Relaxed surfaces of V4O9 (C2/m)

Miller indices refer to the conventional cell with roughly a = 8.4 Å, b = 10.2 Å, c = 8.5 Å, beta = 90.5°. A slab's termination, or an adsorbate's site, needn't be the most stable one. Unless it was free, the lattice is the bulk crystal's, which may come from another functional.

A (001) slab with OH added as an adsorbate (1 H, 19 O and 8 V atoms, net moment 3 μB), relaxed in r2SCAN+U with the first 11 atoms held:
28
Lattice="6.6215 0 0 -1.3438 6.4837 0 0 0 23.2378" pbc="T T F"
O 0.945 1.168 6.103
V 0.936 1.152 7.665
O 4.54 3.444 8.005
O 2.454 5.143 7.997
O 5.611 0.763 8.11
O 2.835 1.298 8.135
O 0.697 3.041 8.14
O -0.391 5.65 8.105
V 4.316 1.892 8.582
V 0.98 4.613 8.58
V 4.312 5.297 8.585
O 4.323 5.31 10.172
O 4.298 1.923 10.334
O 1.013 4.608 10.33
O 1.2 1.47 11.078
V 4.531 2.095 12.071
V 1.134 4.864 12.069
O 4.86 3.687 12.374
O 2.625 5.51 12.374
O 5.81 1.072 12.577
O -0.128 5.905 12.581
V 1.302 1.599 12.696
O 3.108 1.668 12.898
O 1.001 3.383 12.893
V 4.526 5.56 12.883
O 0.982 1.21 14.44
O 4.436 5.452 14.444
H 0.444 0.549 14.891

A (001) slab with OH added as an adsorbate (1 H, 19 O and 8 V atoms, net moment 3 μB), relaxed in r2SCAN+U with the first 11 atoms held:
28
Lattice="6.6215 0 0 -1.3438 6.4837 0 0 0 23.2378" pbc="T T F"
O 0.945 1.168 6.103
V 0.936 1.152 7.665
O 4.54 3.444 8.005
O 2.454 5.143 7.997
O 5.611 0.763 8.11
O 2.835 1.298 8.135
O 0.697 3.041 8.14
O -0.391 5.65 8.105
V 4.316 1.892 8.582
V 0.98 4.613 8.58
V 4.312 5.297 8.585
O 4.228 5.19 10.164
O 4.391 2.023 10.337
O 1.096 4.727 10.331
O 0.801 0.993 10.707
V 4.32 1.817 12.066
V 0.912 4.598 12.061
V 0.871 1.059 12.347
O 2.845 1.23 12.396
O 0.636 3.033 12.376
O 5.467 0.593 12.549
O -0.518 5.473 12.555
O 4.482 3.383 12.797
O 2.414 5.065 12.795
V 4.208 5.16 13.095
O 0.883 1.114 14.203
O 4.301 5.281 14.645
H 0.5 0.802 15.022

A (001) slab with O added as an adsorbate (19 O and 8 V atoms, net moment 2 μB), relaxed in r2SCAN+U with the first 11 atoms held:
27
Lattice="6.6215 0 0 -1.3438 6.4837 0 0 0 23.2378" pbc="T T F"
O 0.945 1.168 6.103
V 0.936 1.152 7.665
O 4.54 3.444 8.005
O 2.454 5.143 7.997
O 5.611 0.763 8.11
O 2.835 1.298 8.135
O 0.697 3.041 8.14
O -0.391 5.65 8.105
V 4.316 1.892 8.582
V 0.98 4.613 8.58
V 4.312 5.297 8.585
O 4.25 5.205 10.168
O 4.397 2.022 10.337
O 1.098 4.723 10.335
O 0.897 1.062 10.608
V 4.317 1.85 12.068
V 0.93 4.598 12.065
V 0.854 1.056 12.262
O 2.848 1.248 12.397
O 0.622 3.032 12.381
O 5.503 0.644 12.562
O -0.486 5.516 12.568
O 4.492 3.419 12.763
O 2.433 5.075 12.759
V 4.238 5.207 13.085
O 1 1.211 14.164
O 4.312 5.311 14.628

A (001) slab with O2H added as an adsorbate (1 H, 20 O and 8 V atoms, net moment 3 μB), relaxed in r2SCAN+U with the first 11 atoms held:
29
Lattice="6.6215 0 0 -1.3438 6.4837 0 0 0 23.2378" pbc="T T F"
O 0.945 1.168 6.103
V 0.936 1.152 7.665
O 4.54 3.444 8.005
O 2.454 5.143 7.997
O 5.611 0.763 8.11
O 2.835 1.298 8.135
O 0.697 3.041 8.14
O -0.391 5.65 8.105
V 4.316 1.892 8.582
V 0.98 4.613 8.58
V 4.312 5.297 8.585
O 4.244 5.22 10.169
O 4.362 2.017 10.333
O 1.101 4.682 10.333
O 0.862 1.067 10.453
V 0.866 1.062 12.045
V 4.276 1.83 12.072
V 0.936 4.562 12.072
O 2.776 1.202 12.42
O 0.63 2.969 12.44
O 5.568 0.704 12.555
O -0.435 5.591 12.552
O 4.469 3.334 12.756
O 2.365 5.057 12.767
V 4.273 5.241 13.134
O 0.835 1.267 14.49
O 4.347 5.318 14.703
O 2.017 1.388 15.075
H 1.805 1.637 15.995

A (001) slab with O2H added as an adsorbate (1 H, 20 O and 8 V atoms, net moment 3 μB), relaxed in r2SCAN+U with the first 11 atoms held:
29
Lattice="6.6215 0 0 -1.3438 6.4837 0 0 0 23.2378" pbc="T T F"
O 0.945 1.168 6.103
V 0.936 1.152 7.665
O 4.54 3.444 8.005
O 2.454 5.143 7.997
O 5.611 0.763 8.11
O 2.835 1.298 8.135
O 0.697 3.041 8.14
O -0.391 5.65 8.105
V 4.316 1.892 8.582
V 0.98 4.613 8.58
V 4.312 5.297 8.585
O 4.254 5.227 10.169
O 4.353 1.998 10.336
O 1.081 4.685 10.333
O 0.88 1.085 10.491
V 0.882 1.09 12.085
V 4.289 1.85 12.082
V 0.941 4.585 12.077
O 2.794 1.234 12.469
O 0.639 2.997 12.462
O 5.583 0.734 12.588
O -0.418 5.619 12.584
O 4.497 3.367 12.73
O 2.381 5.09 12.741
V 4.283 5.263 13.145
O 0.89 1.256 14.554
O 4.333 5.308 14.715
O 1.82 2.09 14.988
H 1.64 2.177 15.944

A (001) slab with O2H added as an adsorbate (1 H, 20 O and 8 V atoms, net moment 5 μB), relaxed in r2SCAN+U with the first 11 atoms held:
29
Lattice="6.6215 0 0 -1.3438 6.4837 0 0 0 23.2378" pbc="T T F"
O 0.945 1.168 6.103
V 0.936 1.152 7.665
O 4.54 3.444 8.005
O 2.454 5.143 7.997
O 5.611 0.763 8.11
O 2.835 1.298 8.135
O 0.697 3.041 8.14
O -0.391 5.65 8.105
V 4.316 1.892 8.582
V 0.98 4.613 8.58
V 4.312 5.297 8.585
O 4.255 5.229 10.17
O 4.355 1.999 10.334
O 1.078 4.676 10.332
O 0.891 1.107 10.529
V 0.893 1.106 12.123
V 4.297 1.868 12.079
V 0.952 4.593 12.078
O 2.809 1.261 12.477
O 0.66 3.013 12.482
O 5.586 0.744 12.573
O -0.413 5.626 12.565
O 4.507 3.397 12.707
O 2.403 5.113 12.714
V 4.294 5.282 13.094
O 1.138 1.379 14.532
O 4.387 5.384 14.677
H 0.09 0.023 15.287
O 0.702 0.757 15.605

A (001) slab (18 O and 8 V atoms, net moment 4 μB), relaxed in r2SCAN+U with the first 11 atoms held:
26
Lattice="6.6215 0 0 -1.3438 6.4837 0 0 0 23.2378" pbc="T T F"
O 0.945 1.168 6.103
V 0.936 1.152 7.665
O 4.54 3.444 8.005
O 2.454 5.143 7.997
O 5.611 0.763 8.11
O 2.835 1.298 8.135
O 0.697 3.041 8.14
O -0.391 5.65 8.105
V 4.316 1.892 8.582
V 0.98 4.613 8.58
V 4.312 5.297 8.585
O 4.264 5.238 10.17
O 4.333 1.99 10.338
O 1.072 4.658 10.334
O 0.934 1.147 10.418
V 0.924 1.138 12.007
V 4.301 1.885 12.086
V 0.972 4.599 12.083
O 2.798 1.3 12.533
O 0.7 3.007 12.523
O -0.366 5.686 12.548
O 5.64 0.797 12.55
O 4.537 3.417 12.674
O 2.423 5.138 12.675
V 4.33 5.32 13.095
O 4.377 5.378 14.655
